Relaxed structures from a DFT study of these cases, among others:
- an antiparallel bilayer of GaSe in AbbA BaaB stacking; sites lettered from the bottom, anions in capitals
- an antiparallel bilayer of GaSe in AbbA CbbC stacking; sites lettered from the bottom, anions in capitals
- an antiparallel bilayer of GaSe midway between AbbA BaaB and AbbA CbbC stacking; sites lettered from the bottom, anions in capitals
- an antiparallel bilayer of GaSe in AbbA AccA stacking; sites lettered from the bottom, anions in capitals
- an antiparallel bilayer of GaSe sliding from AbbA BaaB to AbbA CbbC stacking; sites lettered from the bottom, anions in capitals
- an antiparallel bilayer of GaSe with its upper layer shifted 1/6 of the cell's long diagonal from AbbA AccA stacking; sites lettered from the bottom, anions in capitals
- an antiparallel bilayer of GaSe with its upper layer shifted 5/12 of the cell's long diagonal from AbbA AccA stacking; sites lettered from the bottom, anions in capitals
- an antiparallel bilayer of GaSe with its upper layer shifted 7/12 of the cell's long diagonal from AbbA AccA stacking; sites lettered from the bottom, anions in capitals

They can include metastable forms, forms that only their symmetry keeps from distorting, and reference structures, such as a clean host or a free molecule. Many lattices were held, and may come from another functional.

A free-standing sheet (4 Ga and 4 Se atoms), relaxed in r2SCAN+rVV10:
8
Lattice="3.2484 -1.8754 0 3.2484 1.8754 0 0 0 27" pbc="T T F"
Se 0 0 6.762
Ga 2.166 0 7.925
Ga 2.166 0 10.357
Se 0 0 11.521
Se 0 0 15.479
Ga 4.331 0 16.643
Ga 4.331 0 19.075
Se 0 0 20.238

A free-standing sheet (4 Ga and 4 Se atoms), relaxed in r2SCAN+rVV10 with the layers' lateral shift held:
8
Lattice="3.2484 -1.8754 0 3.2484 1.8754 0 0 0 27" pbc="T T F"
Se 0.009 0 6.903
Ga 2.175 0 8.065
Ga 2.159 0 10.498
Se 6.485 0 11.661
Se 1.094 0 15.339
Ga 5.421 0 16.502
Ga 5.405 0 18.935
Se 1.074 0 20.097

A free-standing sheet (4 Ga and 4 Se atoms), relaxed in r2SCAN+rVV10:
8
Lattice="3.2484 -1.8754 0 3.2484 1.8754 0 0 0 27" pbc="T T F"
Se 0 0 7.077
Ga 2.166 0 8.239
Ga 2.166 0 10.672
Se 0 0 11.835
Se 2.166 0 15.165
Ga 0 0 16.328
Ga 0 0 18.761
Se 2.166 0 19.923

A free-standing sheet (4 Ga and 4 Se atoms), relaxed in r2SCAN+rVV10 with the layers' lateral shift held:
8
Lattice="3.2484 -1.8754 0 3.2484 1.8754 0 0 0 27" pbc="T T F"
Se 6.492 0 7.052
Ga 2.161 0 8.214
Ga 2.17 0 10.647
Se 0.005 0 11.81
Se 2.702 0 15.19
Ga 0.537 0 16.353
Ga 0.546 0 18.786
Se 2.711 0 19.948

A free-standing sheet (4 Ga and 4 Se atoms), relaxed in r2SCAN+rVV10 with the layers' lateral shift held:
8
Lattice="3.2484 -1.8754 0 3.2484 1.8754 0 0 0 27" pbc="T T F"
Se 6.496 0 7.027
Ga 2.164 0 8.19
Ga 2.168 0 10.622
Se 0 0 11.786
Se 3.248 0 15.214
Ga 1.081 0 16.378
Ga 1.084 0 18.81
Se 3.25 0 19.973

A free-standing sheet (4 Ga and 4 Se atoms), relaxed in r2SCAN+rVV10 with the layers' lateral shift held:
8
Lattice="3.2484 -1.8754 0 3.2484 1.8754 0 0 0 27" pbc="T T F"
Se 0.003 0 7.059
Ga 2.168 0 8.222
Ga 2.165 0 10.655
Se 6.492 0 11.817
Se 3.794 0 15.183
Ga 1.625 0 16.345
Ga 1.622 0 18.778
Se 3.787 0 19.941

A free-standing sheet (4 Ga and 4 Se atoms), relaxed in r2SCAN+rVV10:
8
Lattice="3.2484 -1.8754 0 3.2484 1.8754 0 0 0 27" pbc="T T F"
Se 0 0 7.095
Ga 2.166 0 8.258
Ga 2.166 0 10.691
Se 0 0 11.853
Se 4.331 0 15.147
Ga 2.166 0 16.309
Ga 2.166 0 18.742
Se 4.331 0 19.905

A free-standing sheet (4 Ga and 4 Se atoms), relaxed in r2SCAN+rVV10 with the layers' lateral shift held:
8
Lattice="3.2484 -1.8754 0 3.2484 1.8754 0 0 0 27" pbc="T T F"
Se 6.49 0 6.896
Ga 2.159 0 8.059
Ga 2.17 0 10.491
Se 0.009 0 11.655
Se 5.405 0 15.345
Ga 3.244 0 16.509
Ga 3.255 0 18.941
Se 5.421 0 20.104

A free-standing sheet (4 Ga and 4 Se atoms), relaxed in rev-vdW-DF2:
8
Lattice="3.2759 -1.8914 0 3.2759 1.8914 0 0 0 27" pbc="T T F"
Se 0 0 6.745
Ga 2.184 0 7.928
Ga 2.184 0 10.379
Se 0 0 11.564
Se 0 0 15.436
Ga 4.368 0 16.621
Ga 4.368 0 19.072
Se 0 0 20.255

A free-standing sheet (4 Ga and 4 Se atoms), relaxed in rev-vdW-DF2 with the layers' lateral shift held:
8
Lattice="3.2759 -1.8914 0 3.2759 1.8914 0 0 0 27" pbc="T T F"
Se 0.013 0 6.882
Ga 2.196 0 8.064
Ga 2.173 0 10.515
Se 6.538 0 11.701
Se 1.106 0 15.299
Ga 5.47 0 16.485
Ga 5.448 0 18.936
Se 1.079 0 20.118

A free-standing sheet (4 Ga and 4 Se atoms), relaxed in rev-vdW-DF2:
8
Lattice="3.2759 -1.8914 0 3.2759 1.8914 0 0 0 27" pbc="T T F"
Se 0 0 7.058
Ga 2.184 0 8.241
Ga 2.184 0 10.692
Se 0 0 11.877
Se 2.184 0 15.123
Ga 0 0 16.308
Ga 0 0 18.759
Se 2.184 0 19.942

A free-standing sheet (4 Ga and 4 Se atoms), relaxed in rev-vdW-DF2 with the layers' lateral shift held:
8
Lattice="3.2759 -1.8914 0 3.2759 1.8914 0 0 0 27" pbc="T T F"
Se 6.546 0 7.026
Ga 2.177 0 8.208
Ga 2.19 0 10.66
Se 0.006 0 11.845
Se 2.724 0 15.155
Ga 0.54 0 16.34
Ga 0.552 0 18.792
Se 2.736 0 19.974

A free-standing sheet (4 Ga and 4 Se atoms), relaxed in rev-vdW-DF2 with the layers' lateral shift held:
8
Lattice="3.2759 -1.8914 0 3.2759 1.8914 0 0 0 27" pbc="T T F"
Se 6.551 0 7.015
Ga 2.183 0 8.197
Ga 2.186 0 10.649
Se 0 0 11.833
Se 3.276 0 15.167
Ga 1.09 0 16.351
Ga 1.093 0 18.803
Se 3.277 0 19.985

A free-standing sheet (4 Ga and 4 Se atoms), relaxed in rev-vdW-DF2 with the layers' lateral shift held:
8
Lattice="3.2759 -1.8914 0 3.2759 1.8914 0 0 0 27" pbc="T T F"
Se 0.005 0 7.053
Ga 2.189 0 8.235
Ga 2.181 0 10.687
Se 6.545 0 11.871
Se 3.829 0 15.129
Ga 1.641 0 16.313
Ga 1.633 0 18.765
Se 3.817 0 19.947

A free-standing sheet (4 Ga and 4 Se atoms), relaxed in rev-vdW-DF2:
8
Lattice="3.2759 -1.8914 0 3.2759 1.8914 0 0 0 27" pbc="T T F"
Se 0 0 7.091
Ga 2.184 0 8.273
Ga 2.184 0 10.725
Se 0 0 11.908
Se 4.368 0 15.092
Ga 2.184 0 16.275
Ga 2.184 0 18.727
Se 4.368 0 19.909

A free-standing sheet (4 Ga and 4 Se atoms), relaxed in rev-vdW-DF2 with the layers' lateral shift held:
8
Lattice="3.2759 -1.8914 0 3.2759 1.8914 0 0 0 27" pbc="T T F"
Se 6.541 0 6.881
Ga 2.173 0 8.064
Ga 2.192 0 10.515
Se 0.013 0 11.7
Se 5.447 0 15.3
Ga 3.267 0 16.485
Ga 3.287 0 18.936
Se 5.471 0 20.119

A free-standing sheet (4 Ga and 4 Se atoms), relaxed in optB86b-vdW:
8
Lattice="3.2677 -1.8866 0 3.2677 1.8866 0 0 0 27" pbc="T T F"
Se 0 0 6.747
Ga 2.178 0 7.932
Ga 2.178 0 10.379
Se 0 0 11.567
Se 0 0 15.433
Ga 4.357 0 16.621
Ga 4.357 0 19.068
Se 0 0 20.253

A free-standing sheet (4 Ga and 4 Se atoms), relaxed in optB86b-vdW with the layers' lateral shift held:
8
Lattice="3.2677 -1.8866 0 3.2677 1.8866 0 0 0 27" pbc="T T F"
Se 0.013 0 6.883
Ga 2.191 0 8.069
Ga 2.167 0 10.515
Se 6.521 0 11.703
Se 1.104 0 15.297
Ga 5.457 0 16.485
Ga 5.434 0 18.931
Se 1.076 0 20.117

A free-standing sheet (4 Ga and 4 Se atoms), relaxed in optB86b-vdW:
8
Lattice="3.2677 -1.8866 0 3.2677 1.8866 0 0 0 27" pbc="T T F"
Se 0 0 7.059
Ga 2.178 0 8.244
Ga 2.178 0 10.691
Se 0 0 11.878
Se 2.178 0 15.122
Ga 0 0 16.309
Ga 0 0 18.756
Se 2.178 0 19.941

A free-standing sheet (4 Ga and 4 Se atoms), relaxed in optB86b-vdW with the layers' lateral shift held:
8
Lattice="3.2677 -1.8866 0 3.2677 1.8866 0 0 0 27" pbc="T T F"
Se 6.529 0 7.026
Ga 2.172 0 8.212
Ga 2.185 0 10.659
Se 0.007 0 11.846
Se 2.716 0 15.154
Ga 0.538 0 16.341
Ga 0.551 0 18.788
Se 2.73 0 19.974

A free-standing sheet (4 Ga and 4 Se atoms), relaxed in optB86b-vdW with the layers' lateral shift held:
8
Lattice="3.2677 -1.8866 0 3.2677 1.8866 0 0 0 27" pbc="T T F"
Se 6.534 0 7.014
Ga 2.177 0 8.199
Ga 2.181 0 10.646
Se 0 0 11.833
Se 3.268 0 15.167
Ga 1.087 0 16.354
Ga 1.091 0 18.801
Se 3.269 0 19.986

A free-standing sheet (4 Ga and 4 Se atoms), relaxed in optB86b-vdW with the layers' lateral shift held:
8
Lattice="3.2677 -1.8866 0 3.2677 1.8866 0 0 0 27" pbc="T T F"
Se 0.005 0 7.051
Ga 2.183 0 8.236
Ga 2.176 0 10.683
Se 6.529 0 11.87
Se 3.819 0 15.13
Ga 1.637 0 16.317
Ga 1.629 0 18.764
Se 3.808 0 19.949

A free-standing sheet (4 Ga and 4 Se atoms), relaxed in optB86b-vdW:
8
Lattice="3.2677 -1.8866 0 3.2677 1.8866 0 0 0 27" pbc="T T F"
Se 0 0 7.088
Ga 2.178 0 8.273
Ga 2.178 0 10.721
Se 0 0 11.907
Se 4.357 0 15.093
Ga 2.178 0 16.279
Ga 2.178 0 18.727
Se 4.357 0 19.912

A free-standing sheet (4 Ga and 4 Se atoms), relaxed in optB86b-vdW with the layers' lateral shift held:
8
Lattice="3.2677 -1.8866 0 3.2677 1.8866 0 0 0 27" pbc="T T F"
Se 6.524 0 6.883
Ga 2.167 0 8.069
Ga 2.188 0 10.515
Se 0.014 0 11.703
Se 5.432 0 15.297
Ga 3.259 0 16.485
Ga 3.279 0 18.931
Se 5.458 0 20.117

A free-standing sheet (4 Ga and 4 Se atoms), relaxed in LDA:
8
Lattice="3.2099 -1.8532 0 3.2099 1.8532 0 0 0 27" pbc="T T F"
Se 0 0 6.848
Ga 2.14 0 8.015
Ga 2.14 0 10.418
Se 0 0 11.588
Se 0 0 15.412
Ga 4.28 0 16.582
Ga 4.28 0 18.985
Se 0 0 20.152

A free-standing sheet (4 Ga and 4 Se atoms), relaxed in LDA with the layers' lateral shift held:
8
Lattice="3.2099 -1.8532 0 3.2099 1.8532 0 0 0 27" pbc="T T F"
Se 0.008 0 6.987
Ga 2.148 0 8.154
Ga 2.134 0 10.558
Se 6.41 0 11.728
Se 1.079 0 15.272
Ga 5.356 0 16.442
Ga 5.342 0 18.846
Se 1.062 0 20.013

A free-standing sheet (4 Ga and 4 Se atoms), relaxed in LDA:
8
Lattice="3.2099 -1.8532 0 3.2099 1.8532 0 0 0 27" pbc="T T F"
Se 0 0 7.187
Ga 2.14 0 8.354
Ga 2.14 0 10.758
Se 0 0 11.929
Se 2.14 0 15.071
Ga 0 0 16.242
Ga 0 0 18.646
Se 2.14 0 19.813

A free-standing sheet (4 Ga and 4 Se atoms), relaxed in LDA with the layers' lateral shift held:
8
Lattice="3.2099 -1.8532 0 3.2099 1.8532 0 0 0 27" pbc="T T F"
Se 6.415 0 7.157
Ga 2.135 0 8.324
Ga 2.145 0 10.728
Se 0.005 0 11.899
Se 2.67 0 15.101
Ga 0.53 0 16.272
Ga 0.54 0 18.676
Se 2.68 0 19.843

A free-standing sheet (4 Ga and 4 Se atoms), relaxed in LDA with the layers' lateral shift held:
8
Lattice="3.2099 -1.8532 0 3.2099 1.8532 0 0 0 27" pbc="T T F"
Se 6.418 0 7.136
Ga 2.138 0 8.303
Ga 2.142 0 10.707
Se 0.001 0 11.877
Se 3.209 0 15.123
Ga 1.068 0 16.293
Ga 1.072 0 18.697
Se 3.212 0 19.864

A free-standing sheet (4 Ga and 4 Se atoms), relaxed in LDA with the layers' lateral shift held:
8
Lattice="3.2099 -1.8532 0 3.2099 1.8532 0 0 0 27" pbc="T T F"
Se 0.003 0 7.175
Ga 2.143 0 8.342
Ga 2.139 0 10.747
Se 6.415 0 11.916
Se 3.75 0 15.084
Ga 1.606 0 16.253
Ga 1.602 0 18.658
Se 3.742 0 19.825

A free-standing sheet (4 Ga and 4 Se atoms), relaxed in LDA:
8
Lattice="3.2099 -1.8532 0 3.2099 1.8532 0 0 0 27" pbc="T T F"
Se 0 0 7.227
Ga 2.14 0 8.394
Ga 2.14 0 10.798
Se 0 0 11.967
Se 4.28 0 15.033
Ga 2.14 0 16.202
Ga 2.14 0 18.606
Se 4.28 0 19.773

A free-standing sheet (4 Ga and 4 Se atoms), relaxed in LDA with the layers' lateral shift held:
8
Lattice="3.2099 -1.8532 0 3.2099 1.8532 0 0 0 27" pbc="T T F"
Se 6.414 0 6.985
Ga 2.134 0 8.152
Ga 2.144 0 10.556
Se 0.008 0 11.726
Se 5.342 0 15.274
Ga 3.206 0 16.444
Ga 3.216 0 18.848
Se 5.356 0 20.015

A free-standing sheet (4 Ga and 4 Se atoms), relaxed in r2SCAN+rVV10 with the layers' lateral shift held:
8
Lattice="3.2484 -1.8754 0 3.2484 1.8754 0 0 0 27" pbc="T T F"
Se 3.247 1.864 6.979
Ga 2.164 -0.011 8.142
Ga 2.167 0.009 10.574
Se 3.25 -1.862 11.737
Se 3.247 0.455 15.263
Ga 1.081 0.46 16.426
Ga 1.084 0.48 18.858
Se 3.249 0.48 20.021
